Relaxed crystal structures

CrTaV2O6 (R3), relaxed in r2SCAN+U:
{"group": "R3", "cell": {"a": 5.117, "c": 14.14}, "sites": [["Ta", "3a", 0, 0, 0.995], ["Cr", "3a", 0, 0, 0.4938], ["V", "3a", 0, 0, 0.2992], ["V", "3a", 0, 0, 0.8016], ["O", "9b", 0.0373, 0.345, 0.0661], ["O", "9b", 0.655, 0.9636, 0.5671]]}

CrTaV2O6 (R3), relaxed in HSE06:
{"group": "R3", "cell": {"a": 5.107, "c": 14.076}, "sites": [["Ta", "3a", 0, 0, 0.995], ["Cr", "3a", 0, 0, 0.4939], ["V", "3a", 0, 0, 0.3], ["V", "3a", 0, 0, 0.8024], ["O", "9b", 0.0385, 0.3449, 0.0669], ["O", "9b", 0.6557, 0.9618, 0.5675]]}

MgMnV4O6 (P3m1), relaxed in r2SCAN+U:
{"group": "P3m1", "cell": {"a": 3.049, "c": 15.115}, "sites": [["O", "1a", 0, 0, 0], ["Mg", "1b", "1/3", "2/3", 0.078], ["O", "1c", "2/3", "1/3", 0.156], ["Mn", "1a", 0, 0, 0.2446], ["O", "1b", "1/3", "2/3", 0.3311], ["V", "1c", "2/3", "1/3", 0.414], ["O", "1a", 0, 0, 0.4975], ["V", "1b", "1/3", "2/3", 0.581], ["O", "1c", "2/3", "1/3", 0.6645], ["V", "1a", 0, 0, 0.7481], ["O", "1b", "1/3", "2/3", 0.8315], ["V", "1c", "2/3", "1/3", 0.915]]}

Mg3V2O5 (R3m), relaxed in r2SCAN+U:
{"group": "R3m", "cell": {"a": 2.992, "c": 74.472}, "sites": [["O", "3a", 0, 0, 0], ["V", "3a", 0, 0, 0.3509], ["O", "3a", 0, 0, 0.7015], ["V", "3a", 0, 0, 0.0521], ["O", "3a", 0, 0, 0.4028], ["V", "3a", 0, 0, 0.7534], ["O", "3a", 0, 0, 0.1044], ["Mg", "3a", 0, 0, 0.4536], ["O", "3a", 0, 0, 0.8029], ["V", "3a", 0, 0, 0.1538], ["O", "3a", 0, 0, 0.5047], ["Mg", "3a", 0, 0, 0.854], ["O", "3a", 0, 0, 0.2036], ["Mg", "3a", 0, 0, 0.5532], ["O", "3a", 0, 0, 0.9028], ["Mg", "3a", 0, 0, 0.2524], ["O", "3a", 0, 0, 0.602], ["Mg", "3a", 0, 0, 0.9516], ["O", "3a", 0, 0, 0.3012], ["Mg", "3a", 0, 0, 0.6508]]}

MgV3O4 (R3m), relaxed in r2SCAN+U:
{"group": "R3m", "cell": {"a": 2.985, "c": 61.377}, "sites": [["O", "3a", 0, 0, 0], ["V", "3a", 0, 0, 0.6881], ["O", "3a", 0, 0, 0.376], ["V", "3a", 0, 0, 0.7306], ["O", "3a", 0, 0, 0.0853], ["V", "3a", 0, 0, 0.7733], ["O", "3a", 0, 0, 0.4613], ["V", "3a", 0, 0, 0.8159], ["O", "3a", 0, 0, 0.1702], ["V", "3a", 0, 0, 0.5246], ["O", "3a", 0, 0, 0.8792], ["V", "3a", 0, 0, 0.5671], ["O", "3a", 0, 0, 0.2552], ["Mg", "3a", 0, 0, 0.9411], ["O", "3a", 0, 0, 0.6276], ["Mg", "3a", 0, 0, 0.314]]}
